Relaxed surfaces of HgZn2Mg2Se5 (C2)

Miller indices refer to the conventional cell with roughly a = 13.2 Å, b = 5.9 Å, c = 9.3 Å, beta = 135.0°. A slab's termination, or an adsorbate's site, needn't be the most stable one. Unless it was free, the lattice is the bulk crystal's, which may come from another functional.

A (10-2) slab (5 Hg, 10 Mg, 25 Se and 10 Zn atoms), relaxed in r2SCAN:
50
Lattice="5.8801 0 0 0 20.8338 0 0 0 22.755" pbc="T T F"
Se 4.573 2.086 6.941
Se 4.393 10.487 7.021
Se 4.461 14.429 7.129
Se 4.291 18.686 7.146
Se 4.308 6.006 7.169
Zn 5.588 4.089 7.75
Hg 5.491 8.251 7.68
Mg 5.573 16.603 7.694
Mg 5.584 20.749 7.697
Zn 5.554 12.423 7.763
Hg 3.134 1.976 9.142
Mg 3.037 10.333 9.201
Mg 3.032 14.435 9.236
Se 1.692 16.625 9.236
Zn 3.073 18.68 9.249
Se 1.533 4.14 9.29
Zn 3.053 6.098 9.259
Se 1.691 8.151 9.327
Se 1.479 12.386 9.338
Se 1.557 20.635 9.402
Mg 0.099 8.154 11.339
Se 4.58 10.318 11.299
Se 4.441 18.732 11.329
Mg 0.099 4.049 11.416
Se 4.39 6.101 11.377
Zn 0.092 12.349 11.372
Se 4.441 14.303 11.426
Hg 0.081 16.518 11.377
Zn 0.092 20.687 11.383
Se 4.58 1.884 11.456
Se 1.691 4.051 13.428
Se 1.557 12.401 13.353
Se 1.479 20.65 13.417
Zn 3.053 6.104 13.496
Se 1.533 8.062 13.465
Zn 3.073 14.356 13.506
Se 1.692 16.411 13.518
Mg 3.032 18.601 13.519
Mg 3.037 1.869 13.554
Hg 3.134 10.226 13.613
Zn 5.588 8.114 15.005
Zn 5.554 20.613 14.992
Hg 5.491 3.951 15.075
Mg 5.584 12.287 15.058
Mg 5.573 16.433 15.061
Se 4.308 6.196 15.586
Se 4.291 14.35 15.609
Se 4.461 18.607 15.626
Se 4.393 1.715 15.734
Se 4.573 10.116 15.814

A (221) slab (5 Hg, 10 Mg, 25 Se and 10 Zn atoms), relaxed in r2SCAN with the first 10 atoms held:
50
Lattice="7.2429 0 0 -2.5954 16.9261 0 0 0 22.7582" pbc="T T F"
Se -1.287 11.04 11.297
Se 0.943 14.457 11.315
Mg 5.962 3.38 11.351
Se 1.184 4.077 11.444
Hg 1.134 6.753 11.364
Se 3.681 7.559 11.354
Mg 3.549 10.127 11.374
Zn -1.325 13.506 11.376
Zn 0.991 16.917 11.362
Se 5.899 0.817 11.461
Se 5.961 0.927 6.99
Se 1.121 4.117 7.138
Se 3.643 7.392 7.139
Se -1.066 10.944 7.081
Se 1.216 14.469 7.074
Zn 6.277 3.176 7.736
Mg 1.346 6.545 7.691
Hg 3.9 9.903 7.701
Mg -0.964 13.386 7.663
Zn 1.388 16.736 7.74
Hg 7.155 0.057 9.172
Mg 2.374 3.381 9.232
Zn 4.731 6.775 9.226
Zn -0.151 10.217 9.22
Mg 2.249 13.576 9.234
Se 2.5 0.824 9.324
Se 4.793 4.29 9.261
Se -0.225 7.732 9.26
Se 2.183 11.005 9.376
Se 4.694 14.303 9.382
Se 2.398 0.88 13.35
Se 4.665 4.29 13.386
Se 4.739 14.311 13.379
Zn 2.376 3.362 13.519
Zn 4.7 6.756 13.501
Se -0.217 7.58 13.524
Mg -0.164 10.147 13.49
Se 2.296 10.881 13.478
Mg 4.641 16.881 13.517
Hg 2.145 13.578 13.607
Hg 6.324 3.067 15.025
Mg 1.488 6.494 15.021
Zn 3.874 9.885 14.977
Zn -1.108 13.231 14.998
Mg 1.239 16.657 15.078
Se 3.685 7.584 15.548
Se 1.4 4.065 15.628
Se -1.347 10.953 15.616
Se 6.097 0.585 15.717
Se 0.883 14.27 15.806

A (42-3) slab (5 Hg, 10 Mg, 25 Se and 10 Zn atoms), relaxed in r2SCAN with the first 10 atoms held:
50
Lattice="7.1478 0 0 -2.1826 16.9974 0 0 0 22.9546" pbc="T T F"
Se 1.253 4.299 11.334
Mg 5.992 3.406 11.435
Zn -1.028 13.603 11.444
Se 1.317 14.37 11.394
Zn 1.263 6.755 11.49
Se 3.607 7.505 11.531
Hg 3.689 10.175 11.462
Se -0.965 11.147 11.483
Mg 1.384 16.942 11.487
Se 5.964 0.849 11.62
Se 6.053 0.927 6.982
Se -1.05 10.948 7.146
Se 1.277 4.032 7.22
Se 3.863 7.755 7.158
Se 1.495 14.386 7.227
Mg -0.73 13.354 7.747
Mg 1.72 16.829 7.692
Zn 6.285 3.15 7.806
Hg 1.692 6.522 7.759
Zn 4.021 10.039 7.825
Hg 7.033 0.064 9.277
Zn 2.396 3.394 9.299
Se 4.751 4.208 9.312
Mg 4.835 6.8 9.331
Mg 0.09 10.199 9.297
Se 2.48 11.148 9.282
Zn 2.502 13.634 9.314
Se 2.448 0.942 9.417
Se 0.083 7.659 9.545
Se 4.86 14.372 9.453
Se 4.945 14.489 13.407
Se 4.859 4.325 13.546
Se 0.029 7.556 13.471
Se 2.311 0.742 13.594
Zn 4.815 6.791 13.601
Mg 0.065 10.126 13.639
Mg 2.542 13.621 13.588
Hg 2.299 3.447 13.688
Se 2.462 11.048 13.695
Zn 4.935 16.936 13.655
Zn 4.003 9.894 15.105
Zn 1.698 16.735 15.096
Mg 6.286 3.118 15.24
Mg 1.576 6.539 15.189
Hg -0.649 13.27 15.194
Se 5.994 0.664 15.689
Se 3.811 7.59 15.666
Se -1.081 10.807 15.831
Se 1.55 14.474 15.8
Se 1.278 4.188 16

A (30-1) slab (5 Hg, 10 Mg, 25 Se and 10 Zn atoms), relaxed in r2SCAN:
50
Lattice="5.8801 0 0 0 20.7023 0 0 0 22.888" pbc="T T F"
Se 4.316 20.524 6.995
Se 4.535 4.001 7.086
Se 4.575 8.357 7.138
Se 4.451 12.523 7.212
Se 4.312 16.51 7.19
Mg 3.206 1.97 7.69
Hg 3.31 6.176 7.745
Mg 3.234 10.395 7.727
Zn 3.256 14.479 7.841
Zn 3.241 18.544 7.774
Hg 5.617 0.009 9.274
Mg 5.751 4.144 9.33
Zn 5.767 8.314 9.258
Se 1.289 10.358 9.341
Zn 5.77 12.4 9.25
Se 1.338 14.405 9.277
Mg 5.794 16.54 9.274
Se 1.442 18.593 9.344
Se 1.301 6.291 9.447
Se 1.436 2.109 9.466
Se 4.279 8.238 11.276
Se 4.21 4.178 11.444
Zn 2.817 6.237 11.385
Mg 2.823 10.372 11.405
Se 4.476 12.358 11.377
Hg 2.909 14.529 11.444
Zn 2.817 2.119 11.503
Se 4.476 16.7 11.511
Mg 2.823 18.687 11.483
Se 4.279 0.118 11.612
Se 1.301 2.065 13.441
Se 1.436 6.247 13.422
Se 1.442 10.466 13.544
Se 1.289 18.7 13.547
Zn 5.767 0.041 13.63
Mg 5.751 4.211 13.558
Hg 5.617 8.347 13.614
Mg 5.794 12.518 13.614
Se 1.338 14.654 13.611
Zn 5.77 16.658 13.638
Zn 3.256 14.579 15.047
Hg 3.31 2.18 15.143
Zn 3.241 10.514 15.114
Mg 3.206 6.386 15.198
Mg 3.234 18.664 15.161
Se 4.312 12.548 15.698
Se 4.451 16.535 15.676
Se 4.575 -0.001 15.75
Se 4.535 4.355 15.802
Se 4.316 8.534 15.893
